Relaxed crystal structures

YTa26C27 (Fm-3m), relaxed in r2SCAN:
{"group": "Fm-3m", "cell": {"a": 13.437}, "sites": [["Y", "4a", 0, 0, 0], ["Ta", "48h", 0, 0.1676, 0.1676], ["Ta", "24e", 0.3356, 0, 0], ["Ta", "32f", 0.3333, 0.3333, 0.3333], ["C", "24e", 0.1736, 0, 0], ["C", "32f", 0.1668, 0.1668, 0.1668], ["C", "48i", 0.5, 0.1664, 0.1664], ["C", "4b", 0.5, 0.5, 0.5]]}

ThTa26C27 (Fm-3m), relaxed in r2SCAN:
{"group": "Fm-3m", "cell": {"a": 13.497}, "sites": [["Th", "4a", 0, 0, 0], ["Ta", "48h", 0, 0.1707, 0.1707], ["Ta", "24e", 0.3352, 0, 0], ["Ta", "32f", 0.3317, 0.3317, 0.3317], ["C", "24e", 0.1776, 0, 0], ["C", "32f", 0.166, 0.166, 0.166], ["C", "48i", 0.5, 0.165, 0.165], ["C", "4b", 0.5, 0.5, 0.5]]}

NdTa26C27 (Fm-3m), relaxed in r2SCAN:
{"group": "Fm-3m", "cell": {"a": 13.471}, "sites": [["Nd", "4a", 0, 0, 0], ["Ta", "48h", 0, 0.1687, 0.1687], ["Ta", "24e", 0.3361, 0, 0], ["Ta", "32f", 0.3328, 0.3328, 0.3328], ["C", "24e", 0.1774, 0, 0], ["C", "32f", 0.1666, 0.1666, 0.1666], ["C", "48i", 0.5, 0.1661, 0.1661], ["C", "4b", 0.5, 0.5, 0.5]]}

SmTa26C27 (Fm-3m), relaxed in r2SCAN:
{"group": "Fm-3m", "cell": {"a": 13.457}, "sites": [["Sm", "4a", 0, 0, 0], ["Ta", "48h", 0, 0.1682, 0.1682], ["Ta", "24e", 0.3359, 0, 0], ["Ta", "32f", 0.3331, 0.3331, 0.3331], ["C", "24e", 0.1759, 0, 0], ["C", "32f", 0.1667, 0.1667, 0.1667], ["C", "48i", 0.5, 0.1663, 0.1663], ["C", "4b", 0.5, 0.5, 0.5]]}

SmTa26C27 (P-3m1), relaxed in r2SCAN:
{"group": "P-3m1", "cell": {"a": 9.513, "c": 7.772}, "sites": [["Sm", "1a", 0, 0, 0], ["Ta", "6g", 0.3362, 0, 0], ["Ta", "2d", "1/3", "2/3", 0.0003], ["Ta", "6i", 0.8881, 0.1119, 0.3361], ["Ta", "6i", 0.2242, 0.7758, 0.3365], ["Ta", "6i", 0.5557, 0.4443, 0.3329], ["C", "6i", 0.1177, 0.8823, 0.176], ["C", "6i", 0.444, 0.556, 0.1678], ["C", "6i", 0.7777, 0.2223, 0.1663], ["C", "1b", 0, 0, 0.5], ["C", "6h", 0.3345, 0, 0.5], ["C", "2d", "1/3", "2/3", 0.5061]]}

CaTa26C27 (Fm-3m), relaxed in r2SCAN:
{"group": "Fm-3m", "cell": {"a": 13.423}, "sites": [["Ca", "4a", 0, 0, 0], ["Ta", "48h", 0, 0.1662, 0.1662], ["Ta", "24e", 0.3368, 0, 0], ["Ta", "32f", 0.334, 0.334, 0.334], ["C", "24e", 0.1733, 0, 0], ["C", "32f", 0.1671, 0.1671, 0.1671], ["C", "48i", 0.5, 0.1669, 0.1669], ["C", "4b", 0.5, 0.5, 0.5]]}

SrTa26C27 (P-3m1), relaxed in r2SCAN:
{"group": "P-3m1", "cell": {"a": 9.517, "c": 7.774}, "sites": [["Sr", "1a", 0, 0, 0], ["Ta", "6g", 0.3358, 0, 0], ["Ta", "2d", "1/3", "2/3", 0.0003], ["Ta", "6i", 0.8883, 0.1117, 0.3353], ["Ta", "6i", 0.2248, 0.7752, 0.3378], ["Ta", "6i", 0.5558, 0.4442, 0.3325], ["C", "6i", 0.1187, 0.8813, 0.1776], ["C", "6i", 0.4439, 0.5561, 0.1678], ["C", "6i", 0.7779, 0.2221, 0.1661], ["C", "1b", 0, 0, 0.5], ["C", "6h", 0.3344, 0, 0.5], ["C", "2d", "1/3", "2/3", 0.5075]]}

PmTa26C27 (P-3m1), relaxed in r2SCAN:
{"group": "P-3m1", "cell": {"a": 9.518, "c": 7.775}, "sites": [["Pm", "1a", 0, 0, 0], ["Ta", "6g", 0.3366, 0, 0], ["Ta", "2d", "1/3", "2/3", 0.0004], ["Ta", "6i", 0.888, 0.112, 0.3365], ["Ta", "6i", 0.2243, 0.7757, 0.3365], ["Ta", "6i", 0.5557, 0.4443, 0.3328], ["C", "6i", 0.1182, 0.8818, 0.1767], ["C", "6i", 0.4439, 0.5561, 0.1679], ["C", "6i", 0.7777, 0.2223, 0.1663], ["C", "1b", 0, 0, 0.5], ["C", "6h", 0.3346, 0, 0.5], ["C", "2d", "1/3", "2/3", 0.5064]]}

PmTa25C26 (R-3), relaxed in r2SCAN:
{"group": "R-3", "cell": {"a": 11.443, "c": 15.55}, "sites": [["Pm", "3a", 0, 0, 0], ["Ta", "3b", 0, 0, 0.5], ["Ta", "18f", 0.0779, 0.3108, -0.0004], ["Ta", "18f", 0.1538, 0.6153, -0.0002], ["Ta", "18f", 0.0746, 0.3045, 0.4984], ["Ta", "18f", 0.1525, 0.6156, 0.4984], ["C", "6c", 0, 0, 0.2499], ["C", "18f", 0.0782, 0.3088, 0.2499], ["C", "18f", 0.155, 0.614, 0.2509], ["C", "18f", 0.3079, 0.2315, 0.2502], ["C", "18f", 0.6123, 0.4697, 0.2448]]}

SmTa26BC26 (P-3m1), relaxed in r2SCAN:
{"group": "P-3m1", "cell": {"a": 9.527, "c": 7.774}, "sites": [["Sm", "1a", 0, 0, 0], ["Ta", "6g", 0.3365, 0, 0], ["Ta", "2d", "1/3", "2/3", 0.0018], ["Ta", "6i", 0.8876, 0.1124, 0.3356], ["Ta", "6i", 0.2245, 0.7755, 0.3357], ["Ta", "6i", 0.5555, 0.4445, 0.3331], ["C", "6i", 0.118, 0.882, 0.1752], ["C", "6i", 0.4441, 0.5559, 0.1679], ["C", "6i", 0.7773, 0.2227, 0.1658], ["B", "1b", 0, 0, 0.5], ["C", "6h", 0.3347, 0, 0.5], ["C", "2d", "1/3", "2/3", 0.5066]]}

SmTa26C27 (Cm), relaxed in r2SCAN:
{"group": "Cm", "cell": {"a": 16.432, "b": 9.667, "c": 7.798, "beta": 90.75}, "sites": [["Sm", "2a", -0.0008, 0, -0.0005], ["Ta", "4b", 0.1677, 0.176, -0.0132], ["Ta", "4b", 0.8302, 0.1842, 0.0216], ["Ta", "4b", 0.0005, 0.3379, 0.0005], ["Ta", "2a", 0.3307, 0, 0.0038], ["Ta", "2a", 0.6683, 0, 0.0027], ["Ta", "2a", 0.8892, 0, 0.3375], ["Ta", "4b", 0.053, 0.1781, 0.3392], ["Ta", "2a", 0.1108, 0, 0.6593], ["Ta", "4b", 0.9517, 0.181, 0.6531], ["Ta", "2a", 0.2232, 0, 0.3388], ["Ta", "4b", 0.8869, 0.3374, 0.3365], ["Ta", "2a", 0.7786, 0, 0.6651], ["Ta", "4b", 0.1139, 0.3372, 0.6613], ["Ta", "2a", 0.5567, 0, 0.3278], ["Ta", "4b", 0.7213, 0.1679, 0.3323], ["Ta", "2a", 0.4443, 0, 0.6633], ["Ta", "4b", 0.2762, 0.1634, 0.6682], ["C", "4b", 0.883, 0.07, 0.8266], ["C", "4b", 0.9412, 0.1791, 0.1772], ["C", "4b", 0.059, 0.1789, 0.8219], ["C", "2a", 0.4433, 0, 0.1657], ["C", "4b", 0.7734, 0.3411, 0.1732], ["C", "2a", 0.5563, 0, 0.8302], ["C", "4b", 0.2221, 0.3329, 0.8341], ["C", "2a", 0.7795, 0, 0.1661], ["C", "4b", 0.1117, 0.3335, 0.164], ["C", "2a", 0.2207, 0, 0.8347], ["C", "4b", 0.889, 0.3422, 0.8332], ["C", "2a", -0.0007, 0, 0.501], ["C", "4b", 0.1663, 0.1677, 0.4994], ["C", "4b", 0.8325, 0.1696, 0.4986], ["C", "4b", 0.0023, 0.3408, 0.4935], ["C", "2a", 0.3304, 0, 0.5024], ["C", "2a", 0.6691, 0, 0.4947]]}

SmTa26C27 (Cm), relaxed in r2SCAN:
{"group": "Cm", "cell": {"a": 16.493, "b": 9.572, "c": 7.849, "beta": 91.36}, "sites": [["Sm", "2a", 0.0054, 0, 0.0096], ["Ta", "4b", 0.1702, 0.1803, -0.0153], ["Ta", "4b", 0.8326, 0.1654, 0.0034], ["Ta", "4b", 0.9946, 0.3186, 0.0232], ["Ta", "2a", 0.3302, 0, 0.0032], ["Ta", "2a", 0.6563, 0, -0.009], ["Ta", "2a", 0.8887, 0, 0.3392], ["Ta", "4b", 0.0507, 0.172, 0.3453], ["Ta", "2a", 0.1121, 0, 0.6595], ["Ta", "4b", 0.9464, 0.1687, 0.6713], ["Ta", "2a", 0.2236, 0, 0.3353], ["Ta", "4b", 0.8849, 0.3337, 0.3366], ["Ta", "2a", 0.7762, 0, 0.6655], ["Ta", "4b", 0.1188, 0.3191, 0.6465], ["Ta", "2a", 0.5564, 0, 0.332], ["Ta", "4b", 0.7208, 0.17, 0.3241], ["Ta", "2a", 0.4507, 0, 0.6782], ["Ta", "4b", 0.2779, 0.1639, 0.664], ["C", "2a", 0.8859, 0, 0.8302], ["C", "4b", 0.9375, 0.1692, 0.1847], ["C", "4b", 0.0588, 0.1796, 0.824], ["C", "2a", 0.4407, 0, 0.1755], ["C", "4b", 0.7766, 0.3341, 0.1638], ["C", "2a", 0.5301, 0, 0.9037], ["C", "2a", 0.5782, 0, 0.7612], ["C", "4b", 0.2238, 0.3347, 0.8294], ["C", "2a", 0.774, 0, 0.1651], ["C", "4b", 0.1101, 0.3315, 0.1676], ["C", "2a", 0.2224, 0, 0.8316], ["C", "4b", 0.8876, 0.3325, 0.8358], ["C", "2a", -0.0014, 0, 0.5053], ["C", "4b", 0.1689, 0.1611, 0.4881], ["C", "4b", 0.8321, 0.1676, 0.5032], ["C", "4b", -0.0006, 0.3329, 0.4997], ["C", "2a", 0.3334, 0, 0.5037], ["C", "2a", 0.6697, 0, 0.4867]]}
